Relaxed surfaces of AlMn2Co3 (P-3m1)

Miller indices refer to the conventional cell with roughly a = 4.0 Å, c = 4.9 Å. A slab's termination, or an adsorbate's site, needn't be the most stable one. Unless it was free, the lattice is the bulk crystal's, which may come from another functional.

A (10-12) slab with C added as an adsorbate (Al10CCo30Mn20, net moment 88.9 μB), relaxed in RPBE with the first 36 atoms held:
61
Lattice="8.1235 0 0 0 8.6224 0 0 0 22.4836" pbc="T T F"
Co 2.031 1.486 5.945
Co 6.093 1.486 5.945
Al 0 2.888 5.912
Al 4.062 2.888 5.912
Mn 0 5.742 5.915
Mn 4.062 5.742 5.915
Co 2.031 7.199 5.949
Co 6.093 7.199 5.949
Mn 0 0.049 5.961
Mn 4.062 0.049 5.961
Co 2.031 4.305 5.98
Co 6.093 4.305 5.98
Mn 2.031 2.88 7.934
Mn 6.093 2.88 7.934
Co 0 7.185 7.932
Co 4.062 7.185 7.932
Al 2.031 0.018 7.965
Al 6.093 0.018 7.965
Co 0 1.483 8.004
Co 4.062 1.483 8.004
Co 0 4.316 7.97
Co 4.062 4.316 7.97
Mn 2.031 5.78 7.958
Mn 6.093 5.78 7.958
Mn 0 0 9.966
Mn 4.062 0 9.966
Co 2.031 1.453 9.992
Co 6.093 1.453 9.992
Mn 0 2.907 10.018
Mn 4.062 2.907 10.018
Co 2.031 4.303 9.954
Co 6.093 4.303 9.954
Al 0 5.765 9.992
Al 4.062 5.765 9.992
Co 2.031 7.227 10.03
Co 6.093 7.227 10.03
Mn 2.03 0.003 11.999
Co 0.01 1.42 12.011
Co 4.049 1.42 12.011
Al 2.03 2.884 12.046
Al 6.091 2.889 12.025
Mn 6.091 5.74 12.018
Mn 2.029 5.777 11.959
Co 4.069 7.213 12.006
Co 8.113 7.213 12.006
Mn 6.091 0.033 12.054
Co 0.011 4.351 12.077
Co 4.048 4.352 12.077
Co 2.029 7.235 13.943
Co 6.09 1.463 14.047
Co 6.091 4.324 14.028
Co 2.029 4.55 13.986
Co 6.09 7.195 13.984
Co 2.028 1.171 14.072
Mn 0.03 2.86 14.083
Mn 4.027 2.86 14.084
Mn 4.073 5.816 14.086
Mn 8.108 5.816 14.086
Al 4.121 8.612 14.098
Al 8.06 8.612 14.098
C 2.029 2.888 14.557

A (10-12) slab with C added as an adsorbate (Al10CCo30Mn20, net moment 89 μB), relaxed in RPBE with the first 36 atoms held:
61
Lattice="8.1235 0 0 0 8.6224 0 0 0 22.4836" pbc="T T F"
Co 2.031 1.486 5.945
Co 6.093 1.486 5.945
Al 0 2.888 5.912
Al 4.062 2.888 5.912
Mn 0 5.742 5.915
Mn 4.062 5.742 5.915
Co 2.031 7.199 5.949
Co 6.093 7.199 5.949
Mn 0 0.049 5.961
Mn 4.062 0.049 5.961
Co 2.031 4.305 5.98
Co 6.093 4.305 5.98
Mn 2.031 2.88 7.934
Mn 6.093 2.88 7.934
Co 0 7.185 7.932
Co 4.062 7.185 7.932
Al 2.031 0.018 7.965
Al 6.093 0.018 7.965
Co 0 1.483 8.004
Co 4.062 1.483 8.004
Co 0 4.316 7.97
Co 4.062 4.316 7.97
Mn 2.031 5.78 7.958
Mn 6.093 5.78 7.958
Mn 0 0 9.966
Mn 4.062 0 9.966
Co 2.031 1.453 9.992
Co 6.093 1.453 9.992
Mn 0 2.907 10.018
Mn 4.062 2.907 10.018
Co 2.031 4.303 9.954
Co 6.093 4.303 9.954
Al 0 5.765 9.992
Al 4.062 5.765 9.992
Co 2.031 7.227 10.03
Co 6.093 7.227 10.03
Al 2.03 2.865 11.949
Mn 2.03 0.054 11.987
Co 4.071 1.422 11.977
Co 8.113 1.422 11.976
Al 6.092 2.896 12.014
Mn 6.092 5.748 12.04
Co 0.003 7.226 12.042
Co 4.057 7.227 12.042
Mn 6.092 0.021 12.052
Co 0.001 4.335 12.077
Co 4.06 4.334 12.078
Mn 2.031 5.756 12.068
Co 2.03 1.414 13.969
Co 6.091 1.445 14.025
Mn 4.079 2.817 14.034
Mn 8.105 2.817 14.034
Co 2.03 4.057 14.014
Co 6.092 4.315 14.046
Co 6.091 7.202 14.014
Co 2.029 7.499 14.021
Al 4.116 0.049 14.115
Al 8.066 0.049 14.113
Mn 0.013 5.791 14.123
Mn 4.046 5.791 14.125
C 2.029 5.765 14.406

A (10-12) slab with CH3 added as an adsorbate (Al10CCo30H3Mn20, net moment 90.3 μB), relaxed in RPBE with the first 36 atoms held:
64
Lattice="8.1235 0 0 0 8.6224 0 0 0 22.4836" pbc="T T F"
Co 2.031 1.486 5.945
Co 6.093 1.486 5.945
Al 0 2.888 5.912
Al 4.062 2.888 5.912
Mn 0 5.742 5.915
Mn 4.062 5.742 5.915
Co 2.031 7.199 5.949
Co 6.093 7.199 5.949
Mn 0 0.049 5.961
Mn 4.062 0.049 5.961
Co 2.031 4.305 5.98
Co 6.093 4.305 5.98
Mn 2.031 2.88 7.934
Mn 6.093 2.88 7.934
Co 0 7.185 7.932
Co 4.062 7.185 7.932
Al 2.031 0.018 7.965
Al 6.093 0.018 7.965
Co 0 1.483 8.004
Co 4.062 1.483 8.004
Co 0 4.316 7.97
Co 4.062 4.316 7.97
Mn 2.031 5.78 7.958
Mn 6.093 5.78 7.958
Mn 0 0 9.966
Mn 4.062 0 9.966
Co 2.031 1.453 9.992
Co 6.093 1.453 9.992
Mn 0 2.907 10.018
Mn 4.062 2.907 10.018
Co 2.031 4.303 9.954
Co 6.093 4.303 9.954
Al 0 5.765 9.992
Al 4.062 5.765 9.992
Co 2.031 7.227 10.03
Co 6.093 7.227 10.03
Mn 2.034 0.026 12.034
Mn 6.089 0.027 12.048
Co 0 1.422 11.974
Co 4.063 1.436 11.994
Al 2.03 2.893 12.026
Al 6.09 2.888 12.018
Mn 6.094 5.748 12.017
Mn 2.027 5.75 12.018
Co -0.001 7.216 12.006
Co 4.065 7.202 12.028
Co 0.006 4.348 12.06
Co 4.058 4.343 12.064
Co 2.031 1.388 14.012
Co 6.087 1.431 14.035
Mn 0.004 2.851 14.016
Co 6.136 4.338 14.013
Co 2.032 7.249 13.977
Co 6.086 7.211 13.995
Al 4.076 0.016 14.072
Al 8.107 0.016 14.066
Mn 4.045 2.863 14.051
Co 2.058 4.336 14.058
Mn 0.007 5.798 14.062
Mn 4.051 5.778 14.083
C 3.36 4.306 15.726
H 3.909 3.423 16.134
H 2.368 4.292 16.226
H 3.897 5.18 16.165

A (10-12) slab with CH3 added as an adsorbate (Al10CCo30H3Mn20, net moment 90 μB), relaxed in RPBE with the first 36 atoms held:
64
Lattice="8.1235 0 0 0 8.6224 0 0 0 22.4836" pbc="T T F"
Co 2.031 1.486 5.945
Co 6.093 1.486 5.945
Al 0 2.888 5.912
Al 4.062 2.888 5.912
Mn 0 5.742 5.915
Mn 4.062 5.742 5.915
Co 2.031 7.199 5.949
Co 6.093 7.199 5.949
Mn 0 0.049 5.961
Mn 4.062 0.049 5.961
Co 2.031 4.305 5.98
Co 6.093 4.305 5.98
Mn 2.031 2.88 7.934
Mn 6.093 2.88 7.934
Co 0 7.185 7.932
Co 4.062 7.185 7.932
Al 2.031 0.018 7.965
Al 6.093 0.018 7.965
Co 0 1.483 8.004
Co 4.062 1.483 8.004
Co 0 4.316 7.97
Co 4.062 4.316 7.97
Mn 2.031 5.78 7.958
Mn 6.093 5.78 7.958
Mn 0 0 9.966
Mn 4.062 0 9.966
Co 2.031 1.453 9.992
Co 6.093 1.453 9.992
Mn 0 2.907 10.018
Mn 4.062 2.907 10.018
Co 2.031 4.303 9.954
Co 6.093 4.303 9.954
Al 0 5.765 9.992
Al 4.062 5.765 9.992
Co 2.031 7.227 10.03
Co 6.093 7.227 10.03
Mn 2.03 0.02 12.038
Co 0.002 1.426 11.981
Co 4.058 1.422 11.979
Al 2.024 2.889 12.02
Al 6.089 2.888 12.015
Mn 6.09 5.738 12.032
Mn 2.032 5.755 12.019
Co 4.066 7.215 12.012
Co 8.121 7.215 12.01
Mn 6.092 0.036 12.059
Co 0.002 4.34 12.058
Co 4.058 4.347 12.055
Co 2.032 1.384 14.016
Mn 0.041 2.853 14.044
Mn 3.995 2.858 14.015
Co 2.036 4.361 14.021
Co 2.039 7.238 13.994
Co 6.095 7.222 13.99
Al 4.095 0.029 14.068
Al 8.106 0.019 14.066
Co 6.109 1.479 14.082
Co 6.116 4.276 14.055
Mn 4.082 5.789 14.071
Mn 8.12 5.795 14.067
C 6.595 2.915 15.613
H 5.973 2.02 15.936
H 5.97 3.805 15.941
H 7.47 2.909 16.29

A (10-12) slab with CH3 added as an adsorbate (Al10CCo30H3Mn20, net moment 89.7 μB), relaxed in RPBE with the first 36 atoms held:
64
Lattice="8.1235 0 0 0 8.6224 0 0 0 22.4836" pbc="T T F"
Co 2.031 1.486 5.945
Co 6.093 1.486 5.945
Al 0 2.888 5.912
Al 4.062 2.888 5.912
Mn 0 5.742 5.915
Mn 4.062 5.742 5.915
Co 2.031 7.199 5.949
Co 6.093 7.199 5.949
Mn 0 0.049 5.961
Mn 4.062 0.049 5.961
Co 2.031 4.305 5.98
Co 6.093 4.305 5.98
Mn 2.031 2.88 7.934
Mn 6.093 2.88 7.934
Co 0 7.185 7.932
Co 4.062 7.185 7.932
Al 2.031 0.018 7.965
Al 6.093 0.018 7.965
Co 0 1.483 8.004
Co 4.062 1.483 8.004
Co 0 4.316 7.97
Co 4.062 4.316 7.97
Mn 2.031 5.78 7.958
Mn 6.093 5.78 7.958
Mn 0 0 9.966
Mn 4.062 0 9.966
Co 2.031 1.453 9.992
Co 6.093 1.453 9.992
Mn 0 2.907 10.018
Mn 4.062 2.907 10.018
Co 2.031 4.303 9.954
Co 6.093 4.303 9.954
Al 0 5.765 9.992
Al 4.062 5.765 9.992
Co 2.031 7.227 10.03
Co 6.093 7.227 10.03
Mn 6.091 0.032 12.04
Co 0.006 1.424 11.979
Co 4.056 1.42 11.981
Al 2.032 2.898 12.027
Al 6.092 2.881 12.017
Mn 2.031 5.749 12.003
Mn 6.099 5.747 12.019
Co 0.002 7.213 12.018
Co 4.064 7.214 12.013
Mn 2.031 0.015 12.061
Co 4.067 4.348 12.057
Co 8.122 4.349 12.062
Co 2.022 1.422 14.031
Co 6.078 1.405 14.03
Mn 4.036 2.859 14.024
Mn 8.122 2.853 14.025
Co 6.083 4.311 14.025
Co 2.01 4.406 14.046
Co 2.006 7.158 14.049
Co 6.088 7.248 13.986
Al 0.007 0.017 14.069
Al 4.025 0.002 14.072
Mn 4.115 5.791 14.062
Mn 8.074 5.796 14.073
C 1.5 5.731 15.612
H 2.118 6.634 15.921
H 2.125 4.848 15.952
H 0.615 5.74 16.279
